Relaxed structures: Fm-3m Ir(100) on I4/mcm Mo2B(001)

4 cells of Ir(100) on 1 of Mo2B(001), with [01-1] along [010]; the film is strained by +2.1% and +2.1% in the plane and −1.5% along its normal. The learned potential PET-MAD placed the film on the substrate, for up to three pairs of terminations. DFT then relaxed up to 6 Å on each side of the interface, with the rest of the substrate held and the rest of the film rigid, and the same atoms of each slab alone.

The interface (B10Ir28Mo20), relaxed in r2SCAN+rVV10:
58
Lattice="5.5335 0 0 0 5.5335 0 0 0 38.4" pbc="T T F"
B 2.768 2.764 7.484
B 0 5.533 7.486
Mo 1.824 0.943 8.165
Mo 4.588 1.823 8.165
Mo 0.943 3.709 8.165
Mo 3.711 4.589 8.163
B 2.768 2.766 9.332
B 0 5.533 9.33
Mo 3.714 0.945 10.504
Mo 0.946 1.821 10.504
Mo 4.587 3.715 10.504
Mo 1.819 4.586 10.504
B 0.001 0 11.702
B 2.767 2.766 11.697
Mo 1.828 0.94 12.884
Mo 4.593 1.827 12.884
Mo 0.94 3.705 12.884
Mo 3.706 4.592 12.884
B 2.767 2.766 14.096
B 0 5.533 14.086
Mo 3.694 0.925 15.247
Mo 0.926 1.838 15.247
Mo 4.608 3.694 15.247
Mo 1.839 4.607 15.248
B 2.767 2.766 16.37
B 0 5.533 16.376
Mo 1.654 1.112 17.662
Mo 4.42 1.654 17.662
Mo 1.113 3.878 17.662
Mo 3.879 4.419 17.662
Ir 5.533 0 19.616
Ir 2.766 2.766 19.616
Ir 5.532 2.766 19.734
Ir 2.765 5.532 19.734
Ir 1.363 1.402 21.589
Ir 4.13 1.362 21.589
Ir 4.169 4.129 21.589
Ir 1.402 4.169 21.589
Ir 2.766 2.766 23.456
Ir 5.533 2.765 23.467
Ir 2.766 5.532 23.467
Ir 5.532 5.532 23.457
Ir 1.382 1.383 25.346
Ir 4.149 1.383 25.346
Ir 1.382 4.149 25.346
Ir 4.149 4.149 25.346
Ir 0 2.765 27.249
Ir 2.767 2.765 27.249
Ir 0 5.532 27.249
Ir 2.767 5.532 27.249
Ir 1.385 1.38 29.151
Ir 4.151 1.38 29.151
Ir 1.385 4.146 29.151
Ir 4.151 4.146 29.151
Ir 0.004 2.761 30.931
Ir 2.77 2.761 30.931
Ir 0.004 5.528 30.931
Ir 2.77 5.528 30.931

The strained slab of Fm-3m Ir(100) alone (Ir28), relaxed in r2SCAN+rVV10:
28
Lattice="5.5335 0 0 0 5.5335 0 0 0 25.6" pbc="T T F"
Ir 2.764 2.766 7.242
Ir 5.531 2.766 7.242
Ir 2.764 5.533 7.242
Ir 5.531 5.533 7.241
Ir 1.381 1.382 9.008
Ir 4.147 1.382 9.008
Ir 1.381 4.149 9.008
Ir 4.148 4.149 9.008
Ir 2.764 2.766 10.918
Ir 5.531 2.766 10.918
Ir 2.764 5.532 10.918
Ir 5.531 5.532 10.918
Ir 1.38 1.383 12.799
Ir 4.147 1.383 12.799
Ir 1.38 4.149 12.799
Ir 4.147 4.149 12.799
Ir 2.765 2.766 14.702
Ir 5.532 2.766 14.702
Ir 2.765 5.532 14.702
Ir 5.532 5.532 14.702
Ir 1.383 1.38 16.605
Ir 4.149 1.38 16.605
Ir 1.383 4.147 16.605
Ir 4.149 4.147 16.605
Ir 0.002 2.761 18.385
Ir 2.768 2.761 18.385
Ir 0.002 5.528 18.385
Ir 2.768 5.528 18.385

The interface (B10Ir28Mo20), relaxed in r2SCAN+rVV10:
58
Lattice="5.5335 0 0 0 5.5335 0 0 0 38.4" pbc="T T F"
B 2.766 2.764 7.391
Mo 1.793 0.944 8.103
Mo 4.587 1.792 8.105
Mo 0.943 3.737 8.103
Mo 3.739 4.586 8.103
B 2.767 2.766 9.174
B 5.533 0 9.293
Mo 3.699 0.959 10.416
Mo 0.96 1.835 10.416
Mo 4.573 3.7 10.416
Mo 1.832 4.572 10.415
B 0.001 0 11.563
B 2.767 2.766 11.678
Mo 1.827 0.94 12.806
Mo 4.594 1.827 12.806
Mo 0.94 3.706 12.806
Mo 3.706 4.594 12.806
B 0 0 14.01
B 2.767 2.767 13.969
Mo 3.697 0.924 15.163
Mo 0.924 1.836 15.163
Mo 4.609 3.698 15.164
Mo 1.836 4.61 15.163
B 2.767 2.767 16.236
B 5.533 0 16.277
Mo 1.722 0.936 17.612
Mo 4.596 1.723 17.613
Mo 0.936 3.811 17.613
Mo 3.811 4.597 17.614
B 2.766 2.767 17.922
Ir 0 0.003 19.579
Ir 2.766 0.004 19.846
Ir 5.531 2.771 19.845
Ir 2.765 2.771 19.876
Ir 4.142 1.347 21.68
Ir 1.341 1.393 21.68
Ir 4.189 4.147 21.68
Ir 1.388 4.194 21.68
Ir 2.765 0.004 23.567
Ir 5.532 0.004 23.573
Ir 2.765 2.77 23.566
Ir 5.532 2.771 23.567
Ir 1.382 1.388 25.449
Ir 4.148 1.388 25.449
Ir 1.382 4.154 25.449
Ir 4.148 4.154 25.449
Ir 2.766 0.004 27.352
Ir 5.533 0.004 27.352
Ir 2.766 2.771 27.352
Ir 5.533 2.771 27.352
Ir 1.384 1.385 29.255
Ir 4.151 1.385 29.255
Ir 1.384 4.152 29.255
Ir 4.151 4.152 29.255
Ir 0.003 2.766 31.035
Ir 2.77 2.766 31.035
Ir 0.003 5.533 31.035
Ir 2.77 5.533 31.035

The interface (B10Ir28Mo20), relaxed in r2SCAN+rVV10:
58
Lattice="5.5335 0 0 0 5.5335 0 0 0 36" pbc="T T F"
Mo 3.805 0.825 6.511
Mo 0.818 1.728 6.507
Mo 4.71 3.8 6.513
Mo 1.728 4.716 6.51
B 2.761 2.766 7.192
B 5.532 5.533 7.822
Mo 1.859 0.998 8.784
Mo 4.535 1.86 8.785
Mo 0.994 3.673 8.784
Mo 3.671 4.54 8.786
B 5.533 5.533 9.847
B 2.768 2.767 10.071
Mo 3.706 0.94 11.165
Mo 0.94 1.827 11.165
Mo 4.594 3.706 11.165
Mo 1.827 4.594 11.165
B 2.766 2.767 12.297
B 5.533 0.001 12.389
Mo 1.833 0.947 13.538
Mo 4.59 1.833 13.537
Mo 0.941 3.703 13.536
Mo 3.697 4.59 13.535
B 5.533 0.006 14.728
B 2.767 2.764 14.769
Mo 3.699 0.944 15.893
Mo 0.93 1.819 15.892
Mo 4.608 3.722 15.879
Mo 1.838 4.589 15.88
B 2.776 2.774 16.714
B 0.009 5.53 16.72
Ir 1.443 0.062 18.288
Ir 4.207 2.724 18.288
Ir 1.365 2.827 18.292
Ir 4.132 5.493 18.299
Ir 0.005 1.394 20.169
Ir 2.771 1.393 20.169
Ir 0.035 4.158 20.169
Ir 2.801 4.162 20.168
Ir 1.407 0.002 22.053
Ir 4.165 0.018 22.054
Ir 1.4 2.769 22.054
Ir 4.173 2.785 22.053
Ir 0.02 1.394 23.938
Ir 2.786 1.394 23.938
Ir 0.02 4.161 23.938
Ir 2.786 4.161 23.938
Ir 1.404 0.01 25.841
Ir 4.171 0.01 25.841
Ir 1.404 2.777 25.841
Ir 4.171 2.777 25.841
Ir 0.022 1.391 27.744
Ir 2.789 1.391 27.744
Ir 0.022 4.158 27.744
Ir 2.789 4.158 27.744
Ir 1.408 0.006 29.524
Ir 4.175 0.006 29.524
Ir 1.408 2.772 29.524
Ir 4.175 2.772 29.524
